Relaxed structures from a DFT study of interstitial Fe in SiGe (F-43m)

They can include metastable forms and reference structures, such as a clean host or a free molecule. Learned potentials proposed many of the starting structures, and made any amorphous part.

A periodic cell (FeGe128Si128, net moment 2 μB), relaxed in DD-r2SCAN (7.7% exact exchange):
257
Lattice="-11.0769 11.0769 11.0769 11.0769 -11.0769 11.0769 11.0769 11.0769 -11.0769" pbc="T T T"
Si 9.694 9.685 -9.685
Ge 8.312 8.303 -8.303
Si 9.695 6.919 -6.919
Si 6.93 9.685 -6.921
Si 9.692 12.457 -6.922
Ge 8.308 5.537 -5.536
Ge 13.847 5.538 -5.538
Ge 5.541 8.307 -5.536
Ge 11.078 8.307 -5.536
Ge 8.308 11.074 -5.536
Ge 5.535 13.847 -5.536
Si 4.154 4.154 -4.154
Si 9.693 4.153 -4.152
Si 15.234 4.155 -4.154
Si 6.924 6.922 -4.151
Si 12.462 6.922 -4.152
Si 4.154 9.693 -4.155
Si 9.693 9.691 -4.151
Si 6.921 12.46 -4.155
Si 4.152 15.232 -4.151
Ge 2.77 2.77 -2.77
Ge 8.308 2.768 -2.768
Ge 13.842 2.773 -2.773
Ge 5.539 5.538 -2.768
Ge 11.077 5.538 -2.768
Ge 2.77 8.309 -2.77
Ge 8.308 8.307 -2.768
Ge 5.538 11.077 -2.769
Ge 2.768 13.847 -2.768
Ge 8.306 13.845 -2.77
Si 4.153 1.385 -1.384
Si 9.693 1.384 -1.383
Si 15.227 1.388 -1.388
Si 1.386 4.155 -1.386
Si 6.923 4.153 -1.384
Si 12.46 4.155 -1.38
Si 4.154 6.924 -1.385
Si 9.692 6.923 -1.383
Si 1.385 9.693 -1.385
Si 6.923 9.692 -1.384
Si 4.153 12.462 -1.384
Si 1.384 15.231 -1.383
Ge 2.769 0 0
Ge 8.307 0 0
Ge 13.815 0 0
Fe 16.615 0 0
Ge 19.414 0 0
Ge 0.001 2.77 -0.002
Ge 5.538 2.769 0
Ge 11.074 2.77 0.003
Ge 16.615 2.8 0
Ge 2.77 5.539 0
Ge 8.306 5.539 0.001
Ge 13.845 5.54 0.003
Ge 0 8.309 0
Ge 5.538 8.308 0
Ge 11.076 8.309 0.001
Ge 2.769 11.077 0
Ge 8.307 11.077 0
Ge 0 13.845 0.001
Ge 5.538 13.846 0
Ge 2.769 16.615 0.001
Ge 0.001 19.384 0.003
Si 4.153 -1.385 1.385
Si 9.693 -1.383 1.384
Si 15.227 -1.388 1.388
Si 1.383 1.384 1.384
Si 6.922 1.385 1.385
Si 12.459 1.392 1.392
Si 18.003 1.388 1.388
Si 4.153 4.153 1.384
Si 9.69 4.155 1.386
Si 15.223 4.156 1.392
Si 1.384 6.923 1.384
Si 6.922 6.924 1.385
Si 12.46 6.925 1.386
Si -1.386 9.692 1.384
Si 4.153 9.692 1.385
Si 9.691 9.693 1.385
Si 1.385 12.461 1.385
Si 6.923 12.462 1.385
Si -1.384 15.229 1.386
Si 4.154 15.23 1.385
Si 1.386 17.999 1.386
Ge 2.77 -2.77 2.77
Ge 8.308 -2.768 2.768
Ge 13.842 -2.773 2.773
Ge 0.001 -0.003 2.77
Ge 5.538 0 2.769
Ge 11.074 0.003 2.77
Ge 16.615 0 2.8
Ge -2.766 2.773 2.773
Ge 2.768 2.768 2.768
Ge 8.306 2.77 2.77
Ge 13.841 2.774 2.774
Ge -0.001 5.538 2.768
Ge 5.537 5.538 2.769
Ge 11.074 5.54 2.77
Ge 2.768 8.307 2.768
Ge 8.306 8.309 2.77
Ge -0.001 11.076 2.769
Ge 5.538 11.077 2.769
Ge -2.769 13.845 2.77
Ge 2.77 13.845 2.77
Ge 0.001 16.614 2.77
Si 4.154 -4.154 4.154
Si 9.693 -4.152 4.153
Si 15.234 -4.155 4.155
Si 1.386 -1.386 4.155
Si 6.923 -1.384 4.153
Si 12.46 -1.38 4.155
Si 4.153 1.384 4.153
Si 9.69 1.386 4.155
Si 15.223 1.392 4.156
Si 1.383 4.152 4.153
Si 6.921 4.154 4.154
Si 12.457 4.157 4.158
Si 17.995 4.155 4.155
Si -1.387 6.922 4.153
Si 4.152 6.922 4.152
Si 9.69 6.924 4.155
Si -4.155 9.692 4.153
Si 1.383 9.691 4.152
Si 6.921 9.693 4.155
Si -1.385 12.46 4.154
Si 4.154 12.46 4.155
Si -4.153 15.229 4.155
Si 1.385 15.229 4.155
Ge 8.308 -5.537 5.537
Ge 13.847 -5.538 5.538
Ge 5.539 -2.768 5.538
Ge 11.077 -2.768 5.538
Ge 2.77 -0.001 5.54
Ge 8.306 0.001 5.54
Ge 13.845 0.003 5.541
Ge -0.001 2.768 5.538
Ge 5.537 2.768 5.538
Ge 11.074 2.77 5.541
Ge -2.771 5.538 5.538
Ge 2.768 5.537 5.537
Ge 8.306 5.539 5.539
Ge 13.845 5.54 5.541
Ge -5.54 8.309 5.539
Ge -0.002 8.307 5.537
Ge 5.535 8.307 5.537
Ge 11.076 8.309 5.539
Ge -2.771 11.076 5.538
Ge 2.768 11.074 5.537
Ge 8.308 11.08 5.537
Ge -5.538 13.845 5.539
Ge 0 13.845 5.539
Ge 5.541 13.847 5.537
Si 9.695 -6.919 6.92
Si 6.924 -4.152 6.922
Si 12.462 -4.152 6.922
Si 4.154 -1.385 6.924
Si 9.692 -1.383 6.923
Si 1.384 1.384 6.923
Si 6.922 1.385 6.924
Si 12.46 1.386 6.925
Si -1.387 4.152 6.922
Si 4.152 4.152 6.922
Si 9.69 4.155 6.925
Si -4.156 6.923 6.923
Si 1.38 6.919 6.92
Si 6.918 6.922 6.923
Si 12.46 6.924 6.925
Si -6.924 9.693 6.924
Si -1.387 9.691 6.922
Si 4.146 9.685 6.921
Si 9.693 9.697 6.923
Si -4.154 12.461 6.924
Si 1.383 12.457 6.923
Si 6.93 12.469 6.921
Ge 8.312 -8.303 8.303
Ge 5.541 -5.537 8.307
Ge 11.078 -5.537 8.307
Ge 2.77 -2.77 8.309
Ge 8.308 -2.768 8.307
Ge 0 -0.001 8.309
Ge 5.538 0 8.308
Ge 11.076 0.001 8.309
Ge 2.768 2.768 8.307
Ge 8.306 2.77 8.309
Ge -5.54 5.539 8.309
Ge -0.002 5.537 8.307
Ge 5.535 5.537 8.307
Ge 11.076 5.539 8.309
Ge -8.309 8.309 8.309
Ge -2.771 8.307 8.307
Ge 2.764 8.303 8.303
Ge 8.311 8.304 8.304
Ge -5.539 11.077 8.308
Ge -0.002 11.074 8.307
Ge 5.538 11.077 8.278
Si 9.694 -9.685 9.685
Si 6.93 -6.921 9.685
Si 4.154 -4.155 9.694
Si 9.693 -4.152 9.691
Si 1.385 -1.385 9.693
Si 6.923 -1.384 9.692
Si -1.386 1.384 9.692
Si 4.153 1.384 9.692
Si 9.691 1.385 9.693
Si -4.155 4.153 9.692
Si 1.383 4.152 9.691
Si 6.921 4.155 9.694
Si -6.924 6.924 9.693
Si -1.387 6.922 9.691
Si 4.146 6.921 9.685
Si 9.692 6.922 9.697
Si -9.694 9.693 9.694
Si -4.155 9.692 9.692
Si 1.382 9.685 9.685
Si 6.926 9.689 9.689
Ge 8.308 -5.537 11.074
Ge 5.538 -2.769 11.077
Ge 2.769 0 11.077
Ge 8.307 0 11.077
Ge -0.001 2.768 11.076
Ge 5.538 2.769 11.077
Ge -2.771 5.538 11.076
Ge 2.768 5.537 11.075
Ge 8.308 5.537 11.08
Ge -5.539 8.308 11.077
Ge -0.002 8.307 11.075
Ge 5.538 8.277 11.077
Si 9.692 -6.922 12.457
Si 6.921 -4.155 12.461
Si 4.153 -1.384 12.462
Si 1.385 1.385 12.461
Si 6.923 1.384 12.462
Si -1.385 4.154 12.461
Si 4.154 4.155 12.461
Si -4.154 6.924 12.461
Si 1.383 6.922 12.458
Si 6.93 6.921 12.469
Ge 5.535 -5.537 13.847
Ge 2.768 -2.768 13.847
Ge 8.306 -2.77 13.845
Ge 0 0.001 13.846
Ge 5.538 0 13.846
Ge -2.769 2.77 13.845
Ge 2.77 2.77 13.845
Ge -5.538 5.539 13.846
Ge 0 5.539 13.845
Ge 5.541 5.537 13.847
Si 4.152 -4.152 15.232
Si 1.384 -1.383 15.231
Si -1.384 1.386 15.229
Si 4.154 1.385 15.23
Si -4.153 4.155 15.229
Si 1.385 4.155 15.23
Ge 2.77 0.001 16.615
Ge 0.001 2.77 16.614
Si 1.386 1.386 17.999
Ge 0.001 0.003 19.384

A periodic cell (FeGe128Si128, charge +1, net moment 3 μB), relaxed in r2SCAN:
257
Lattice="-11.0934 11.0934 11.0934 11.0934 -11.0934 11.0934 11.0934 11.0934 -11.0934" pbc="T T T"
Ge 11.075 11.08 -8.302
Ge 8.306 13.849 -8.302
Si 15.253 6.931 -6.929
Si 9.637 12.412 -6.866
Ge 13.866 5.544 -5.546
Ge 11.094 8.316 -5.549
Ge 8.259 11.033 -5.485
Si 9.708 4.16 -4.161
Si 6.935 6.931 -4.162
Si 12.482 6.932 -4.159
Si 4.158 15.256 -4.159
Si 9.717 9.687 -4.14
Si 6.913 12.491 -4.14
Ge 8.322 2.773 -2.775
Ge 13.866 2.773 -2.772
Ge 5.549 5.545 -2.776
Ge 11.093 5.546 -2.774
Ge 8.316 8.309 -2.762
Ge 5.535 11.09 -2.762
Ge 2.772 13.867 -2.774
Si 4.158 1.39 -1.385
Si 9.707 1.388 -1.386
Si 1.406 4.18 -1.405
Si 6.938 4.161 -1.39
Si 12.48 4.16 -1.387
Si 18.018 4.151 -1.394
Si 4.169 6.943 -1.396
Si 9.709 6.927 -1.381
Si 6.935 9.709 -1.384
Si 4.153 12.483 -1.381
Si 1.386 15.254 -1.387
Ge 8.321 0 0
Ge 13.864 0 0.001
Ge 5.554 2.772 -0.004
Ge 11.093 2.774 -0.001
Ge 16.635 2.773 0
Ge 8.32 5.543 0.004
Ge 13.865 5.547 0
Ge 2.784 5.558 -0.011
Ge 5.549 8.323 0.002
Ge 11.093 8.32 0.001
Ge 2.769 11.094 0.004
Ge 8.321 11.095 0.002
Ge 0 13.867 -0.001
Ge 5.546 13.867 0.001
Ge 2.773 16.639 0
Ge -0.001 19.409 0.001
Si 4.167 -1.395 1.395
Si 9.706 -1.387 1.386
Si 1.412 1.401 1.361
Si 6.937 1.388 1.387
Si 12.478 1.387 1.386
Si 18.027 1.378 1.375
Si 4.178 4.18 1.367
Si 9.708 4.158 1.389
Si 15.25 4.159 1.388
Si 6.938 6.937 1.386
Si 12.48 6.934 1.387
Si 1.406 6.952 1.367
Si -1.387 9.711 1.387
Si 4.163 9.712 1.386
Si 9.708 9.708 1.387
Si 1.384 12.482 1.389
Si 6.934 12.482 1.387
Si -1.387 15.252 1.386
Si 4.16 15.254 1.387
Si 1.385 18.024 1.388
Ge 8.321 -2.774 2.773
Ge 13.866 -2.773 2.773
Ge 5.554 -0.003 2.773
Ge 11.092 0 2.772
Ge 16.635 0.002 2.772
Fe -0.027 2.746 2.802
Ge 2.83 2.78 2.767
Ge 8.322 2.771 2.775
Ge 13.863 2.774 2.773
Ge 11.093 5.547 2.773
Ge 16.635 5.546 2.774
Ge 0.006 5.604 2.767
Ge 5.554 5.551 2.775
Ge 2.777 8.328 2.775
Ge 8.322 8.322 2.774
Ge -0.003 11.096 2.775
Ge 5.548 11.096 2.774
Ge -2.774 13.866 2.772
Ge 2.773 13.867 2.773
Ge 0 16.637 2.773
Ge -2.772 19.41 2.772
Ge 2.772 19.409 2.774
Si 18.007 -1.406 4.149
Si 1.413 4.187 4.146
Si 9.707 -4.16 4.159
Si 1.397 -1.385 4.169
Si 6.938 -1.39 4.162
Si 12.479 -1.385 4.158
Si 4.174 1.375 4.172
Si 9.707 1.385 4.162
Si 15.25 1.389 4.158
Si -4.16 4.171 4.169
Si 6.937 4.16 4.159
Si 12.478 4.161 4.16
Si -1.399 6.948 4.172
Si 4.158 6.932 4.156
Si 9.707 6.933 4.159
Si 15.25 6.933 4.164
Si -4.164 9.712 4.162
Si 1.386 9.711 4.159
Si 6.93 9.704 4.158
Si -1.39 12.481 4.162
Si 4.159 12.481 4.159
Si 9.704 12.478 4.159
Si -4.159 15.253 4.158
Si 1.387 15.252 4.16
Si -1.386 18.024 4.158
Ge 8.32 -5.546 5.545
Ge 5.549 -2.775 5.546
Ge 11.093 -2.771 5.544
Ge 8.322 -0.003 5.549
Ge 13.864 0.001 5.545
Ge 5.554 2.774 5.549
Ge 11.092 2.775 5.546
Ge 16.635 2.775 5.545
Ge 8.321 5.547 5.546
Ge 13.864 5.546 5.547
Ge 0 8.328 5.549
Ge 5.544 8.318 5.548
Ge 11.093 8.319 5.545
Ge -2.777 11.096 5.549
Ge 2.773 11.095 5.546
Ge 8.317 11.091 5.544
Ge -5.545 13.867 5.544
Ge 0.001 13.866 5.546
Ge 5.545 13.867 5.545
Ge -2.773 16.638 5.545
Ge 16.629 -2.784 5.55
Ge 2.783 -0.005 5.552
Ge -0.019 2.755 5.559
Ge -2.779 5.557 5.552
Ge 2.782 5.556 5.575
Si 6.935 -4.162 6.934
Si 12.48 -4.156 6.928
Si 4.167 -1.392 6.939
Si 9.708 -1.389 6.936
Si 15.25 -1.384 6.931
Si 1.397 1.378 6.932
Si 6.938 1.384 6.936
Si 12.479 1.389 6.932
Si -1.396 4.171 6.932
Si 4.167 4.151 6.942
Si 9.706 4.16 6.934
Si -4.166 6.941 6.939
Si 1.377 6.941 6.942
Si 6.933 6.931 6.931
Si 12.477 6.933 6.933
Si -1.39 9.712 6.936
Si 4.157 9.707 6.931
Si 9.704 9.704 6.929
Si -4.163 12.482 6.936
Si 1.386 12.48 6.934
Si 6.93 12.478 6.929
Si -6.93 15.254 6.928
Si 4.159 15.251 6.933
Ge 5.543 -5.545 8.317
Ge 11.092 -5.542 8.313
Ge 2.773 -2.774 8.321
Ge 8.318 -2.775 8.322
Ge 13.864 -2.771 8.317
Ge 0.001 0.002 8.324
Ge 5.549 0 8.322
Ge 11.093 0.003 8.318
Ge -2.772 2.775 8.324
Ge 2.772 2.773 8.325
Ge 8.321 2.774 8.321
Ge -5.548 5.547 8.321
Ge -0.001 5.546 8.324
Ge 5.549 5.548 8.323
Ge 11.092 5.547 8.321
Ge -8.319 8.317 8.317
Ge -2.774 8.323 8.322
Ge 2.774 8.323 8.323
Ge 8.32 8.318 8.317
Ge -5.549 11.092 8.322
Ge 0 11.095 8.321
Ge 5.544 11.094 8.317
Ge 11.093 11.091 8.312
Ge 8.317 13.867 8.312
Si 4.159 -4.161 9.708
Si 9.71 -4.161 9.708
Si 1.389 -1.387 9.708
Si 6.935 -1.387 9.709
Si 12.48 -1.382 9.703
Si -1.386 1.389 9.71
Si 4.159 1.383 9.709
Si 9.707 1.387 9.707
Si -4.161 4.163 9.708
Si 1.385 4.159 9.709
Si 6.933 4.158 9.708
Si -6.935 6.934 9.708
Si -1.391 6.933 9.709
Si 4.158 6.932 9.707
Si 9.702 6.931 9.707
Si -4.161 9.709 9.709
Si 1.384 9.707 9.708
Si 6.927 9.701 9.699
Si 12.471 9.698 9.699
Si 4.157 12.476 9.707
Si 9.694 12.468 9.693
Ge 11.099 -8.314 11.037
Ge 8.292 -5.537 11.084
Ge 5.543 -2.77 11.092
Ge 11.092 -2.766 11.089
Ge 2.772 -0.001 11.096
Ge 8.32 0.002 11.093
Ge 0 2.774 11.097
Ge 5.545 2.773 11.093
Ge -2.775 5.546 11.096
Ge 2.773 5.547 11.094
Ge 8.319 5.544 11.094
Ge -5.544 8.317 11.092
Ge -0.001 8.319 11.093
Ge 5.545 8.319 11.093
Ge -8.311 11.066 11.084
Ge 8.314 11.088 11.083
Si 9.72 -6.908 12.455
Si 6.924 -4.153 12.489
Si 4.159 -1.386 12.482
Si 1.387 1.387 12.482
Si 6.932 1.387 12.48
Si -1.387 4.161 12.482
Si 4.16 4.16 12.479
Si -4.16 6.933 12.482
Si 1.386 6.934 12.479
Si 6.932 6.932 12.477
Si 4.158 9.706 12.477
Si 9.697 9.708 12.469
Ge 2.773 -2.774 13.867
Ge 8.317 -2.765 13.866
Ge 0 0 13.867
Ge 5.545 0.002 13.866
Ge -2.774 2.775 13.867
Ge 2.773 2.774 13.867
Ge -5.548 5.547 13.867
Ge 0 5.547 13.867
Ge 5.546 5.546 13.867
Si 1.386 -1.387 15.253
Si 4.159 1.388 15.253
Si -4.161 4.16 15.253
Si 1.384 4.158 15.252
Si 4.153 6.927 15.251
Ge 5.544 -2.77 16.64
Ge 2.773 0 16.638
Ge -0.003 2.771 16.637
Ge 2.769 5.543 16.64
Si 4.157 -1.385 18.027
Si 1.386 1.388 18.023
Si -1.387 4.16 18.023
Ge 2.777 2.772 19.406

A periodic cell (FeGe128Si128, net moment 2 μB), relaxed in r2SCAN:
257
Lattice="-11.0934 11.0934 11.0934 11.0934 -11.0934 11.0934 11.0934 11.0934 -11.0934" pbc="T T T"
Si 9.707 9.699 -9.698
Ge 8.324 8.315 -8.315
Si 9.709 6.929 -6.929
Si 6.94 9.699 -6.931
Si 9.706 12.476 -6.932
Ge 8.319 5.545 -5.544
Ge 13.867 5.546 -5.546
Ge 5.548 8.319 -5.544
Ge 11.094 8.32 -5.544
Ge 8.32 11.091 -5.545
Ge 5.543 13.868 -5.545
Si 4.16 4.16 -4.16
Si 9.707 4.159 -4.158
Si 15.257 4.161 -4.16
Si 6.933 6.932 -4.157
Si 12.48 6.932 -4.158
Si 4.16 9.708 -4.161
Si 9.707 9.705 -4.157
Si 6.931 12.479 -4.161
Si 4.158 15.255 -4.157
Ge 2.774 2.774 -2.774
Ge 8.32 2.772 -2.772
Ge 13.862 2.776 -2.776
Ge 5.546 5.546 -2.772
Ge 11.093 5.546 -2.772
Ge 2.773 8.321 -2.774
Ge 8.32 8.319 -2.771
Ge 5.545 11.093 -2.772
Ge 2.771 13.867 -2.771
Ge 8.318 13.866 -2.774
Si 4.159 1.387 -1.386
Si 9.707 1.386 -1.385
Si 15.249 1.39 -1.389
Si 1.388 4.161 -1.387
Si 6.933 4.159 -1.385
Si 12.478 4.161 -1.382
Si 4.16 6.934 -1.387
Si 9.706 6.933 -1.385
Si 1.386 9.708 -1.387
Si 6.932 9.707 -1.386
Si 4.159 12.48 -1.386
Si 9.705 12.479 -1.387
Si 1.385 15.254 -1.385
Si 6.931 15.253 -1.387
Ge 2.773 0 0
Ge 8.318 0 0
Ge 13.836 0 0
Fe 16.639 0 0.001
Ge 19.442 0 0
Ge 0.001 2.774 -0.002
Ge 5.545 2.773 0
Ge 11.09 2.774 0.003
Ge 16.639 2.803 0
Ge 2.773 5.547 0
Ge 8.318 5.548 0.001
Ge 13.865 5.548 0.003
Ge 0 8.321 0
Ge 5.546 8.32 0
Ge 11.091 8.321 0.001
Ge 2.773 11.093 0
Ge 8.318 11.093 0
Ge 0 13.866 0.001
Ge 5.546 13.866 0
Ge 2.773 16.639 0.001
Ge 0.001 19.413 0.003
Si 4.159 -1.387 1.387
Si 9.707 -1.385 1.386
Si 15.249 -1.389 1.39
Si 1.384 1.385 1.386
Si 6.932 1.387 1.387
Si 12.477 1.395 1.395
Si 18.028 1.389 1.39
Si 4.158 4.159 1.386
Si 9.703 4.161 1.388
Si 15.244 4.162 1.395
Si 1.385 6.933 1.386
Si 6.931 6.934 1.388
Si 12.478 6.936 1.388
Si -1.389 9.706 1.386
Si 4.159 9.707 1.387
Si 9.705 9.708 1.388
Si 1.386 12.479 1.388
Si 6.932 12.48 1.387
Si -1.387 15.251 1.388
Si 4.16 15.253 1.388
Si 1.388 18.026 1.388
Ge 2.774 -2.774 2.774
Ge 8.32 -2.772 2.773
Ge 13.862 -2.776 2.777
Ge 0 -0.003 2.775
Ge 5.546 0 2.773
Ge 11.09 0.003 2.775
Ge 16.639 0 2.803
Ge -2.771 2.776 2.777
Ge 2.771 2.772 2.773
Ge 8.317 2.774 2.775
Ge 13.86 2.778 2.779
Ge -0.002 5.546 2.773
Ge 5.545 5.546 2.773
Ge 11.09 5.549 2.774
Ge 2.771 8.319 2.772
Ge 8.318 8.321 2.775
Ge -0.002 11.093 2.773
Ge 5.546 11.093 2.773
Ge -2.774 13.865 2.775
Ge 2.773 13.866 2.775
Ge 0.001 16.638 2.774
Si 4.16 -4.16 4.161
Si 9.707 -4.158 4.159
Si 15.257 -4.161 4.161
Si 1.388 -1.388 4.162
Si 6.933 -1.386 4.16
Si 12.478 -1.382 4.161
Si 4.158 1.386 4.16
Si 9.703 1.388 4.162
Si 15.244 1.395 4.162
Si 1.384 4.159 4.159
Si 6.931 4.16 4.161
Si 12.475 4.164 4.164
Si 18.021 4.161 4.161
Si -1.389 6.932 4.159
Si 4.158 6.932 4.158
Si 9.704 6.935 4.162
Si -4.162 9.706 4.16
Si 1.384 9.705 4.158
Si 6.931 9.708 4.162
Si -1.388 12.479 4.161
Si 4.16 12.479 4.162
Si -4.16 15.251 4.162
Si 1.387 15.252 4.162
Ge 8.319 -5.545 5.545
Ge 13.867 -5.546 5.547
Ge 5.546 -2.772 5.546
Ge 11.093 -2.772 5.547
Ge 2.773 -0.001 5.548
Ge 8.318 0.001 5.548
Ge 13.865 0.003 5.549
Ge -0.002 2.772 5.547
Ge 5.545 2.773 5.546
Ge 11.09 2.774 5.549
Ge -2.776 5.546 5.547
Ge 2.772 5.545 5.545
Ge 8.318 5.547 5.548
Ge 13.865 5.549 5.549
Ge -5.549 8.321 5.548
Ge -0.003 8.32 5.545
Ge 5.543 8.319 5.545
Ge 11.092 8.321 5.548
Ge -2.775 11.093 5.546
Ge 2.771 11.091 5.545
Ge 8.32 11.096 5.545
Ge -5.547 13.866 5.548
Ge -0.001 13.866 5.548
Ge 5.548 13.868 5.545
Si 9.709 -6.929 6.93
Si 6.933 -4.158 6.933
Si 12.48 -4.158 6.933
Si 4.16 -1.387 6.935
Si 9.706 -1.385 6.934
Si 1.385 1.386 6.934
Si 6.931 1.387 6.935
Si 12.478 1.388 6.936
Si -1.389 4.159 6.933
Si 4.158 4.158 6.933
Si 9.704 4.161 6.935
Si -4.162 6.933 6.934
Si 1.381 6.929 6.93
Si 6.928 6.933 6.933
Si 12.478 6.935 6.935
Si -6.935 9.708 6.935
Si -1.39 9.705 6.933
Si 4.151 9.699 6.932
Si 9.706 9.711 6.933
Si -4.161 12.479 6.935
Si 1.385 12.476 6.933
Si 6.94 12.488 6.932
Ge 8.324 -8.315 8.315
Ge 5.548 -5.545 8.32
Ge 11.094 -5.545 8.32
Ge 2.773 -2.774 8.322
Ge 8.32 -2.772 8.32
Ge 0 -0.001 8.321
Ge 5.545 0 8.321
Ge 11.091 0.001 8.321
Ge 2.771 2.772 8.32
Ge 8.318 2.774 8.322
Ge -5.549 5.548 8.321
Ge -0.003 5.545 8.32
Ge 5.543 5.545 8.32
Ge 11.092 5.547 8.322
Ge -8.322 8.321 8.322
Ge -2.776 8.319 8.32
Ge 2.767 8.315 8.315
Ge 8.322 8.317 8.317
Ge -5.548 11.093 8.321
Ge -0.003 11.091 8.32
Ge 5.546 11.093 8.291
Si 9.707 -9.699 9.699
Si 6.94 -6.932 9.699
Si 4.16 -4.161 9.708
Si 9.707 -4.158 9.706
Si 1.386 -1.387 9.708
Si 6.932 -1.386 9.707
Si 4.159 1.387 9.707
Si 9.705 1.387 9.708
Si 1.384 4.158 9.706
Si 6.931 4.161 9.708
Si -6.935 6.934 9.708
Si -1.39 6.932 9.706
Si 4.151 6.932 9.699
Si 9.706 6.933 9.711
Si -9.709 9.708 9.708
Si -4.161 9.707 9.707
Si 1.384 9.699 9.699
Si 6.935 9.704 9.704
Ge 8.32 -5.545 11.091
Ge 5.545 -2.773 11.094
Ge 2.773 0 11.094
Ge 8.318 0 11.094
Ge -0.002 2.773 11.093
Ge 5.545 2.773 11.094
Ge -2.775 5.546 11.093
Ge 2.771 5.545 11.091
Ge 8.32 5.545 11.097
Ge -5.548 8.32 11.094
Ge -0.003 8.319 11.091
Ge 5.546 8.291 11.094
Si 9.706 -6.933 12.476
Si 6.931 -4.161 12.479
Si 4.159 -1.386 12.481
Si 1.386 1.387 12.48
Si 6.932 1.387 12.481
Si -1.388 4.16 12.479
Si 4.16 4.161 12.479
Si -4.161 6.934 12.48
Si 1.385 6.933 12.476
Si 6.94 6.932 12.488
Ge 5.543 -5.545 13.868
Ge 2.771 -2.772 13.868
Ge 8.318 -2.774 13.866
Ge 0 0.001 13.866
Ge 5.546 0 13.867
Ge -2.774 2.774 13.866
Ge 2.773 2.774 13.866
Ge -5.547 5.548 13.866
Ge -0.001 5.547 13.866
Ge 5.548 5.545 13.868
Si 4.158 -4.158 15.255
Si 1.385 -1.385 15.254
Si -1.387 1.388 15.252
Si 4.16 1.387 15.253
Si -4.16 4.161 15.252
Si 1.387 4.161 15.252
Ge 2.773 0.001 16.64
Ge 0.001 2.774 16.638
Si 1.388 1.388 18.026
Ge 0.001 0.003 19.413
